Relaxed structures from a DFT study of Zr(NEtMe)4 adsorbed on bare anatase TiO2(101)

They can include metastable forms and reference structures, such as a clean host or a free molecule. Learned potentials proposed many of the starting structures, and made any amorphous part.

A slab (C12H32N4O160Ti80Zr), relaxed in r2SCAN+rVV10 with the first 60 atoms held:
289
Lattice="15.2732 0 0 -6.3596 12.6643 0 0 0 37" pbc="T T F"
O 1.022 1.132 5
O 8.659 1.132 5
O -1.777 3.665 5
O 5.859 3.665 5
O 3.06 6.198 5
O 10.697 6.198 5
O 0.261 8.731 5
O 7.897 8.731 5
O -2.538 11.264 5
O 5.098 11.264 5
O 3.832 1.424 5.66
O 11.469 1.424 5.66
O 1.033 3.957 5.66
O 8.669 3.957 5.66
O -1.767 6.49 5.66
O 5.87 6.49 5.66
O 3.071 9.023 5.66
O 10.707 9.023 5.66
O 0.272 11.556 5.66
O 7.908 11.556 5.66
Ti 2.092 2.314 5.878
Ti 9.729 2.314 5.878
Ti -0.707 4.847 5.878
Ti 6.929 4.847 5.878
Ti -3.506 7.38 5.878
Ti 4.13 7.38 5.878
Ti 1.331 9.913 5.878
Ti 8.968 9.913 5.878
Ti -1.468 12.445 5.878
Ti 6.168 12.445 5.878
Ti 0.23 0.257 6.408
Ti 7.866 0.257 6.408
O 6.208 1.238 6.402
O 13.845 1.238 6.402
Ti 5.067 2.79 6.408
Ti 12.704 2.79 6.408
O 3.409 3.77 6.402
O 11.046 3.77 6.402
Ti 2.268 5.323 6.408
Ti 9.905 5.323 6.408
O 0.61 6.303 6.402
O 8.247 6.303 6.402
Ti -0.531 7.856 6.408
Ti 7.105 7.856 6.408
O -2.189 8.836 6.402
O 5.447 8.836 6.402
Ti -3.331 10.389 6.408
Ti 4.306 10.389 6.408
O -4.988 11.369 6.402
O 2.648 11.369 6.402
O 1.455 1.611 7.378
O 9.092 1.611 7.378
O -1.344 4.144 7.378
O 6.293 4.144 7.378
O 3.494 6.676 7.378
O 11.13 6.676 7.378
O 0.694 9.209 7.378
O 8.331 9.209 7.378
O -2.105 11.742 7.378
O 5.532 11.742 7.378
O 4.782 2.474 8.449
O 9.619 5.01 8.446
O 6.816 7.542 8.448
O -3.612 10.072 8.446
O 8.862 12.608 8.446
O 12.421 2.477 8.453
O 1.982 5.002 8.458
O -0.819 7.538 8.455
O 4.017 10.069 8.463
O 1.225 12.601 8.451
Ti 1.126 1.235 9.319
Ti 8.755 1.237 9.321
Ti -1.68 3.77 9.32
Ti 5.954 3.776 9.321
Ti 3.141 6.296 9.306
Ti 10.791 6.311 9.318
Ti 0.355 8.824 9.305
Ti 7.988 8.84 9.32
Ti 5.169 11.346 9.317
Ti -2.433 11.368 9.32
O 2.791 0.269 9.381
O 10.421 0.268 9.389
O -0.014 2.796 9.386
O 7.622 2.801 9.38
O 4.816 5.332 9.389
O 12.456 5.331 9.384
O 2.019 7.86 9.391
O 9.658 7.867 9.383
O -0.773 10.393 9.388
O 6.856 10.4 9.385
O 5.195 0.109 9.927
O 12.828 0.117 9.921
O 2.394 2.643 9.936
O 10.029 2.646 9.92
O -0.409 5.176 9.922
O 7.226 5.18 9.922
O -3.21 7.711 9.931
O 4.425 7.71 9.93
O 1.63 10.238 9.933
O 9.265 10.246 9.916
Ti 4.054 1.66 9.988
Ti 11.687 1.655 9.989
Ti 1.233 4.178 10.023
Ti 8.883 4.191 9.978
Ti -1.566 6.713 10.014
Ti 6.077 6.733 9.987
Ti -4.357 9.269 9.981
Ti 0.497 11.786 9.992
Ti 8.11 11.801 9.979
Ti 3.278 9.248 10.052
O 0.409 0.454 10.843
O 8.041 0.453 10.846
O 5.249 2.982 10.844
O 2.431 5.524 10.85
O 10.08 5.519 10.843
O -0.349 8.039 10.845
O 7.276 8.052 10.843
O -3.158 10.589 10.841
O 12.889 2.991 10.854
O 4.476 10.584 10.854
O 8.606 3.886 11.942
O 10.64 8.961 11.947
O 7.849 11.489 11.94
O 3.777 1.35 11.958
O 11.41 1.367 11.951
O 0.945 3.883 11.976
O -1.828 6.394 11.968
O 5.8 6.423 11.955
O 3 8.944 11.999
O 0.213 11.481 11.962
Ti 0.143 0.138 12.794
Ti 7.761 0.139 12.814
Ti 4.961 2.686 12.808
Ti 12.617 2.689 12.807
Ti 2.153 5.212 12.765
Ti 9.798 5.223 12.79
Ti -0.623 7.736 12.758
Ti 6.989 7.748 12.809
O -1.764 9.301 12.846
Ti 4.157 10.233 12.822
Ti -3.416 10.271 12.802
O 6.614 1.689 12.877
O 14.262 1.694 12.892
O 3.826 4.237 12.851
O 11.459 4.231 12.889
O 1.013 6.748 12.923
O 8.649 6.759 12.872
O 5.848 9.292 12.872
O -4.573 11.818 12.881
O 3.055 11.823 12.878
O 1.397 1.526 13.41
O 9.026 1.537 13.404
O 6.228 4.072 13.404
O 3.42 6.6 13.45
O 11.049 6.609 13.406
O 0.627 9.13 13.44
O 8.257 9.144 13.396
Ti 7.106 10.709 13.45
O -2.166 11.667 13.416
O 5.466 11.679 13.388
Ti 3.069 0.563 13.48
Ti 10.695 0.553 13.453
Ti 7.888 3.093 13.454
O -1.416 4.06 13.501
Ti 5.081 5.638 13.474
Ti 9.918 8.179 13.46
Ti -0.492 10.686 13.486
Ti 0.246 3.059 13.577
Ti -2.578 5.619 13.554
Ti 2.271 8.136 13.656
O 11.873 1.867 14.349
O 1.487 4.374 14.327
O 9.064 4.398 14.336
O -1.397 6.993 14.317
O -4.142 9.445 14.345
O 8.299 12.002 14.337
O 4.222 1.884 14.357
O 6.255 6.949 14.353
O 3.48 9.488 14.39
O 0.682 11.992 14.361
O 2.751 0.193 15.426
O 10.387 0.212 15.407
O 7.572 2.736 15.406
O 4.801 5.242 15.418
O 9.569 7.836 15.403
O -0.851 10.354 15.434
O 6.782 10.355 15.394
O 0.048 2.704 15.515
O 12.386 5.375 15.49
O 1.978 7.844 15.525
Ti 1.196 4.173 16.249
O 0.13 5.78 16.158
Ti -1.558 6.657 16.229
Ti 11.617 1.578 16.338
Ti 8.775 4.134 16.33
Ti 8.067 11.679 16.338
O 5.629 0.585 16.395
O 13.306 0.646 16.421
Ti 3.962 1.558 16.395
O 10.506 3.161 16.408
O 7.63 5.651 16.39
Ti 5.954 6.645 16.385
O -2.792 8.164 16.442
O 4.829 8.182 16.419
Ti -4.428 9.136 16.371
Ti 3.124 9.107 16.43
O 2.05 10.717 16.436
O 9.694 10.706 16.36
Ti 0.397 11.694 16.395
O 2.811 3.094 16.463
Ti 6.954 2.039 16.913
Ti 4.147 4.551 16.912
Ti 8.921 7.135 16.891
Ti -1.471 9.645 16.937
Ti 6.136 9.664 16.893
Ti -4.246 12.15 16.918
Ti 3.389 12.162 16.903
O 2.446 5.474 17.046
O 10.011 5.506 17.049
O 8.006 0.402 17.144
Ti -0.71 1.979 17.129
Ti 11.695 4.552 17.081
O -0.402 8.037 17.113
O 7.2 8.005 17.133
O 0.39 0.367 17.151
O 5.209 2.913 17.155
O 12.854 2.956 17.203
O -3.223 10.508 17.166
O 4.436 10.547 17.157
Ti 1.253 7.029 17.252
O 3.181 0.663 17.809
O 10.825 0.706 17.764
O 8.026 3.244 17.77
O 0.244 3.657 17.771
O -2.015 5.666 17.755
O 5.185 5.755 17.805
O 10.018 8.284 17.788
O -0.406 10.828 17.817
O 7.255 10.822 17.755
O 2.416 8.295 17.906
H 11.346 6.566 18.91
H -1.741 7.773 19.12
H 12.646 1.001 19.165
N -0.773 1.991 19.23
Zr -1.178 4.387 19.169
N 11.671 4.496 19.183
N 0.567 6.191 19.191
H 11.273 2.436 19.279
H 9.023 5.491 19.321
H 1.294 2.404 19.418
H 2.072 4.692 19.362
H 9.846 3.424 19.491
H 2.699 6.341 19.475
H 0.883 0.709 19.593
C 10.913 3.359 19.721
C 1.856 5.693 19.741
C 11.165 5.814 19.678
H 0.789 8.265 19.651
H 8.007 11.853 19.653
C 0.545 1.723 19.822
C 13.455 1.159 19.88
C 0.22 7.399 20.011
C 9.699 5.872 20.089
C -1.252 7.754 20.093
H 9.445 6.915 20.289
C 7.529 12.464 20.416
H 11.752 6.144 20.538
H -1.36 8.738 20.556
H 13.033 1.741 20.711
H -1.786 7.037 20.717
H 6.635 11.927 20.739
H 11.022 3.276 20.809
H 1.827 5.658 20.832
H 0.521 1.821 20.91
H 9.501 5.3 20.997
H 0.571 7.224 21.036
H 0.771 3.966 21.134
N -1.294 4.39 21.242
H 8.194 12.551 21.276
H 12.019 4.842 21.772
C -0.01 4.143 21.873
C -2.303 4.654 22.258
H -0.025 3.26 22.522
H 0.308 5.002 22.483
H 12.563 2.583 22.769
H -2.039 5.577 22.804
C 12.762 3.531 23.274
H -1.654 3.394 23.932
H 11.902 3.768 23.903

A slab (C12H32N4O160Ti80Zr), relaxed in r2SCAN+rVV10 with the first 60 atoms held:
289
Lattice="15.2732 0 0 -6.3596 12.6643 0 0 0 37" pbc="T T F"
O 1.022 1.132 5
O 8.659 1.132 5
O -1.777 3.665 5
O 5.859 3.665 5
O 3.06 6.198 5
O 10.697 6.198 5
O 0.261 8.731 5
O 7.897 8.731 5
O -2.538 11.264 5
O 5.098 11.264 5
O 3.832 1.424 5.66
O 11.469 1.424 5.66
O 1.033 3.957 5.66
O 8.669 3.957 5.66
O -1.767 6.49 5.66
O 5.87 6.49 5.66
O 3.071 9.023 5.66
O 10.707 9.023 5.66
O 0.272 11.556 5.66
O 7.908 11.556 5.66
Ti 2.092 2.314 5.878
Ti 9.729 2.314 5.878
Ti -0.707 4.847 5.878
Ti 6.929 4.847 5.878
Ti -3.506 7.38 5.878
Ti 4.13 7.38 5.878
Ti 1.331 9.913 5.878
Ti 8.968 9.913 5.878
Ti -1.468 12.445 5.878
Ti 6.168 12.445 5.878
Ti 0.23 0.257 6.408
Ti 7.866 0.257 6.408
O 6.208 1.238 6.402
O 13.845 1.238 6.402
Ti 5.067 2.79 6.408
Ti 12.704 2.79 6.408
O 3.409 3.77 6.402
O 11.046 3.77 6.402
Ti 2.268 5.323 6.408
Ti 9.905 5.323 6.408
O 0.61 6.303 6.402
O 8.247 6.303 6.402
Ti -0.531 7.856 6.408
Ti 7.105 7.856 6.408
O -2.189 8.836 6.402
O 5.447 8.836 6.402
Ti -3.331 10.389 6.408
Ti 4.306 10.389 6.408
O -4.988 11.369 6.402
O 2.648 11.369 6.402
O 1.455 1.611 7.378
O 9.092 1.611 7.378
O -1.344 4.144 7.378
O 6.293 4.144 7.378
O 3.494 6.676 7.378
O 11.13 6.676 7.378
O 0.694 9.209 7.378
O 8.331 9.209 7.378
O -2.105 11.742 7.378
O 5.532 11.742 7.378
O 4.782 2.474 8.449
O 9.62 5.01 8.447
O 6.815 7.542 8.449
O -3.612 10.071 8.446
O 1.226 12.601 8.449
O 8.862 12.607 8.446
O 12.421 2.477 8.453
O 1.983 5.002 8.458
O -0.819 7.537 8.456
O 4.017 10.068 8.463
Ti 1.126 1.234 9.318
Ti 8.756 1.237 9.32
Ti -1.68 3.769 9.32
Ti 5.954 3.777 9.321
Ti 3.142 6.296 9.306
Ti 10.792 6.31 9.318
Ti 0.355 8.822 9.305
Ti 7.988 8.838 9.321
Ti 5.17 11.346 9.318
Ti -2.433 11.367 9.32
O 2.791 0.268 9.381
O 10.422 0.267 9.389
O -0.013 2.796 9.386
O 7.623 2.802 9.38
O 4.816 5.332 9.389
O 12.456 5.33 9.385
O 2.019 7.859 9.391
O 9.659 7.866 9.383
O -0.773 10.392 9.388
O 6.857 10.399 9.385
O 5.195 0.108 9.925
O 12.829 0.117 9.92
O 2.394 2.642 9.935
O 10.03 2.646 9.92
O -0.409 5.175 9.922
O 7.226 5.181 9.923
O -3.209 7.71 9.931
O 4.425 7.709 9.932
O 1.631 10.238 9.931
O 9.265 10.245 9.917
Ti 4.055 1.66 9.987
Ti 11.688 1.655 9.989
Ti 1.234 4.177 10.022
Ti 8.883 4.191 9.979
Ti -1.566 6.712 10.017
Ti 6.078 6.733 9.989
Ti -4.357 9.268 9.981
Ti 0.497 11.785 9.99
Ti 8.11 11.799 9.979
Ti 3.279 9.249 10.052
O 0.408 0.453 10.843
O 8.04 0.453 10.844
O 5.249 2.983 10.843
O 10.082 5.518 10.844
O -0.347 8.038 10.846
O 7.278 8.051 10.844
O -3.159 10.588 10.84
O 12.89 2.99 10.854
O 2.431 5.524 10.85
O 4.477 10.583 10.854
O 8.605 3.887 11.942
O 10.642 8.957 11.948
O 7.849 11.487 11.94
O 3.777 1.351 11.955
O 11.41 1.366 11.95
O 0.947 3.881 11.977
O -1.827 6.392 11.97
O 5.802 6.422 11.958
O 3 8.944 12.001
O 0.216 11.479 11.957
Ti 0.142 0.135 12.793
Ti 7.762 0.139 12.809
Ti 4.961 2.688 12.807
Ti 12.616 2.688 12.807
Ti 2.154 5.214 12.763
Ti 9.8 5.223 12.79
Ti -0.623 7.732 12.76
Ti 6.99 7.746 12.812
O -1.762 9.3 12.843
Ti 4.158 10.232 12.825
Ti -3.416 10.269 12.801
O 6.614 1.69 12.876
O 14.262 1.692 12.893
O 3.826 4.237 12.852
O 11.46 4.229 12.89
O 1.013 6.747 12.926
O 8.651 6.758 12.874
O 5.849 9.289 12.872
O -4.573 11.816 12.879
O 3.056 11.823 12.875
O 1.397 1.524 13.408
O 9.026 1.537 13.402
O 6.227 4.072 13.408
O 3.421 6.601 13.446
O 11.05 6.606 13.416
O 0.628 9.128 13.445
O 8.259 9.142 13.396
Ti 7.106 10.706 13.45
O -2.165 11.667 13.405
O 5.466 11.678 13.388
Ti 3.07 0.561 13.474
Ti 10.695 0.552 13.452
Ti 7.888 3.092 13.453
O -1.414 4.058 13.498
Ti 5.082 5.639 13.479
Ti 9.92 8.179 13.464
Ti -0.492 10.683 13.48
Ti 0.246 3.057 13.575
Ti -2.576 5.616 13.562
Ti 2.275 8.139 13.656
O 11.872 1.865 14.348
O 1.487 4.375 14.329
O 9.066 4.396 14.336
O -1.401 6.995 14.318
O -4.141 9.445 14.345
O 8.3 11.998 14.337
O 4.219 1.886 14.354
O 6.256 6.947 14.357
O 3.483 9.49 14.393
O 0.683 11.992 14.355
O 2.755 0.189 15.417
O 10.385 0.208 15.404
O 7.573 2.739 15.405
O 4.791 5.247 15.423
O 9.566 7.84 15.409
O -0.86 10.361 15.423
O 6.781 10.351 15.394
O 0.05 2.704 15.516
O 12.402 5.36 15.495
O 1.995 7.836 15.528
Ti 1.193 4.173 16.241
O 0.122 5.772 16.16
Ti -1.562 6.658 16.232
Ti 11.617 1.572 16.338
Ti 8.781 4.131 16.326
Ti 8.066 11.677 16.335
O 5.631 0.592 16.385
O 13.303 0.639 16.421
Ti 3.963 1.559 16.389
O 10.504 3.157 16.414
O 7.635 5.65 16.396
Ti 5.957 6.643 16.392
O -2.791 8.165 16.436
O 4.828 8.177 16.43
Ti -4.429 9.133 16.375
Ti 3.123 9.104 16.444
O 2.049 10.714 16.434
O 9.693 10.7 16.363
Ti 0.399 11.7 16.384
O 2.808 3.094 16.465
Ti 6.954 2.041 16.913
Ti 4.144 4.553 16.92
Ti 8.925 7.133 16.897
Ti -1.472 9.645 16.925
Ti 6.137 9.662 16.896
Ti -4.245 12.147 16.907
Ti 3.388 12.158 16.901
O 10.025 5.509 17.038
O 0.389 0.368 17.125
O 8.006 0.402 17.138
Ti -0.718 1.98 17.128
Ti 11.695 4.546 17.094
O 2.438 5.469 17.074
O -0.391 8.042 17.071
O 7.203 8.004 17.136
O 5.207 2.914 17.155
O 12.854 2.945 17.194
Ti 1.253 7.033 17.245
O -3.223 10.507 17.163
O 4.435 10.543 17.16
O 3.183 0.659 17.8
O 10.829 0.696 17.762
O 8.03 3.243 17.769
O 0.22 3.667 17.765
O -2.043 5.692 17.78
O 5.191 5.75 17.81
O 10.027 8.275 17.795
O -0.407 10.839 17.801
O 7.254 10.822 17.755
O 2.402 8.298 17.921
H 11.356 6.52 19.113
H 12.699 0.979 19.217
N -0.724 1.983 19.246
Zr -1.141 4.424 19.166
N 11.656 4.438 19.189
H 8.989 5.354 19.193
N 0.526 6.219 19.155
H 1.362 2.346 19.338
H 11.359 2.357 19.281
H 1.914 4.609 19.313
H -0.938 9.038 19.333
H 0.926 0.651 19.413
H -1.862 7.519 19.368
H 9.892 3.278 19.512
C 0.624 1.65 19.735
C 10.964 3.261 19.727
H 2.602 6.191 19.705
H 8.047 11.83 19.662
C 1.701 5.569 19.786
C 11.092 5.688 19.768
C 13.52 1.143 19.918
C -1.103 8.11 19.881
C 9.586 5.716 20.031
C 0.208 7.348 20.084
H 1.044 8.06 20.065
H 9.299 6.748 20.247
C 7.604 12.446 20.441
H 11.565 5.887 20.731
H 0.675 1.657 20.822
H 13.105 1.72 20.756
H 11.096 3.193 20.814
H 6.717 11.918 20.798
H 9.313 5.109 20.896
H 1.514 5.402 20.851
H -1.507 8.403 20.852
H 0.2 6.924 21.092
N -1.027 4.55 21.242
H 8.3 12.527 21.276
H 0.734 3.402 21.475
H -2.175 6.286 21.484
C -0.123 3.743 22.05
C -1.709 5.514 22.097
H -0.608 2.859 22.483
H 11.745 4.392 22.468
H -0.959 6.042 22.708
H 0.278 4.338 22.882
C 12.528 4.9 23.032
H 12.062 5.674 23.646
H 12.986 4.172 23.704

The free adsorbate (C12H32N4Zr), relaxed in r2SCAN+rVV10:
49
C12H32N4Zr
Zr 0.388 -0.01 -0.179
C 0.481 -3.986 -0.928
C 0.897 -2.933 0.097
N 1.481 -1.73 -0.47
C 2.763 -1.942 -1.103
H -0.202 -3.556 -1.663
H 1.346 -4.38 -1.462
H -0.017 -4.826 -0.439
H 1.596 -3.386 0.819
H 0.015 -2.643 0.69
H 3.196 -0.984 -1.4
H 3.473 -2.429 -0.417
H 2.7 -2.568 -2.003
C -3.364 1.591 -1.122
C -2.091 1.032 -1.757
N -1.501 -0.086 -1.041
C -2.325 -1.275 -1.072
H -3.177 1.89 -0.088
H -4.169 0.855 -1.118
H -3.716 2.464 -1.674
H -2.315 0.738 -2.798
H -1.347 1.835 -1.816
H -3.283 -1.148 -0.549
H -1.811 -2.112 -0.591
H -2.556 -1.585 -2.104
C -2.134 0.144 2.917
C -0.981 0.983 2.371
N 0.13 0.203 1.851
C 0.94 -0.405 2.884
H -1.81 -0.491 3.743
H -2.533 -0.497 2.129
H -2.94 0.783 3.285
H -1.367 1.621 1.565
H -0.617 1.669 3.152
H 1.777 -0.946 2.436
H 0.383 -1.121 3.504
H 1.359 0.354 3.562
C 1.828 3.107 0.945
C 1.976 2.858 -0.544
N 1.402 1.597 -0.951
C 1.531 1.366 -2.378
H 2.283 4.06 1.22
H 2.308 2.314 1.522
H 0.776 3.134 1.234
H 3.044 2.888 -0.818
H 1.503 3.683 -1.104
H 2.582 1.321 -2.7
H 1.03 2.143 -2.974
H 1.072 0.406 -2.664
